Relaxed structures from a DFT study of the reaction MeOH → OMe* + H* (dissociative adsorption) on bare α-quartz SiO2(0001), closed by siloxane bridges

They can include metastable forms, forms that only their symmetry keeps from distorting, and reference structures, such as a clean host or a free molecule. Many lattices were held, and may come from another functional. Learned potentials proposed many of the starting structures, and made any amorphous part.

A slab (1 C, 18 H, 78 O and 35 Si atoms), relaxed in r2SCAN+rVV10 with the first 56 atoms held:
132
Lattice="12.8783 0 0 -6.4392 11.153 0 0 0 25" pbc="T T F"
O 4.898 0.035 6
H 0.004 0.703 6.009
O 0.299 1.628 6
H 8.283 2.296 6.009
O 8.578 3.222 6
H 3.683 3.89 6.009
O 3.978 4.815 6
H -0.916 5.483 6.009
O -0.621 6.408 6
H 7.363 7.076 6.009
O 7.658 8.001 6
H 2.764 8.669 6.009
O 3.058 9.595 6
H -1.836 10.263 6.009
H 6.634 0.006 6.192
H 2.035 1.599 6.192
H 10.314 3.192 6.192
H 5.714 4.786 6.192
H 1.115 6.379 6.192
H -3.484 7.972 6.192
H 4.794 9.565 6.192
O 7.541 0.274 6.441
O 2.942 1.867 6.441
O -1.658 3.46 6.441
O 6.621 5.054 6.441
O 2.022 6.647 6.441
O -2.578 8.24 6.441
O 5.701 9.833 6.441
Si 4.106 0.968 7.098
Si -0.493 2.562 7.098
Si 7.786 4.155 7.098
Si 3.186 5.748 7.098
Si -1.413 7.342 7.098
Si 6.866 8.935 7.098
Si 2.267 10.528 7.098
O 9.677 0.514 7.697
O 5.077 2.107 7.697
O 0.478 3.7 7.697
O 8.757 5.293 7.697
O 4.157 6.887 7.697
O -0.442 8.48 7.697
O -5.042 10.073 7.697
O -0.869 1.538 8.291
O 7.41 3.131 8.291
O 2.81 4.724 8.291
O -1.789 6.317 8.291
O 6.49 7.911 8.291
O 1.891 9.504 8.291
O -2.709 11.097 8.291
Si 10.744 0.739 8.89
Si 6.144 2.333 8.89
Si 1.545 3.926 8.89
Si -3.054 5.519 8.89
Si 5.224 7.113 8.89
Si 0.625 8.706 8.89
Si -3.974 10.299 8.89
O 1.938 2.456 9.414
O 1.028 7.242 9.425
O -3.487 8.87 9.444
O 4.732 10.451 9.445
O 6.575 0.892 9.473
O 10.224 4.074 9.479
O 5.549 5.675 9.545
O 10.166 1.576 10.142
O 5.55 3.192 10.14
O 0.955 4.743 10.136
O -3.635 6.371 10.129
O 4.637 7.979 10.119
O -4.699 11.09 10.075
O 0.085 9.545 10.152
Si 1.82 1.435 10.644
Si 10.172 3.073 10.736
Si 0.987 6.255 10.691
Si -3.579 7.875 10.696
Si 4.656 9.466 10.708
Si 0.092 11.049 10.733
Si 5.514 4.671 10.826
O 3.139 1.611 11.534
O 0.553 1.623 11.634
O 6.892 5.043 11.649
O 2.276 6.583 11.605
O 7.989 8.058 11.637
O 7.77 0.259 11.716
O 8.877 3.168 11.714
O -1.457 3.43 11.7
O -0.311 6.377 11.654
O -2.328 8.18 11.676
O 3.355 9.599 11.668
O 5.909 9.819 11.673
O -1.206 11.126 11.694
O 4.419 4.832 11.988
Si 3.369 1.784 13.118
Si 7.074 5.152 13.225
Si 2.439 6.641 13.217
Si 7.989 7.886 13.25
Si 7.894 0.304 13.335
Si 0.62 1.48 13.259
O 4.558 2.824 13.297
Si 8.86 3.026 13.335
Si -1.282 3.519 13.311
Si -0.302 6.224 13.277
Si -2.172 8.261 13.288
Si 3.344 9.388 13.283
Si 6.067 9.919 13.279
Si -1.244 10.939 13.31
O 8.092 6.317 13.625
O 3.462 7.82 13.629
Si 4.246 4.396 13.727
O -0.242 4.673 13.691
O -1.109 9.385 13.693
O -5.774 11.074 13.671
O 3.798 0.382 13.81
O 8.89 1.484 13.775
O 1.958 2.209 13.792
O 6.643 8.516 13.839
O -0.702 2.131 13.883
O 7.533 3.759 13.885
O 2.877 5.257 13.859
O -1.661 6.849 13.859
O 0.985 6.997 13.85
O -3.615 8.599 13.924
O 2.01 10.044 13.876
O 4.617 10.14 13.943
O 6.442 0.555 13.986
O 10.144 3.769 13.969
O 5.646 5.519 14.043
H 5.322 7.178 15.245
O 4.188 3.967 15.37
C 5.74 6.189 15.383
H 4.693 3.174 15.567
H 6.79 6.236 15.659
H 5.166 5.573 16.063
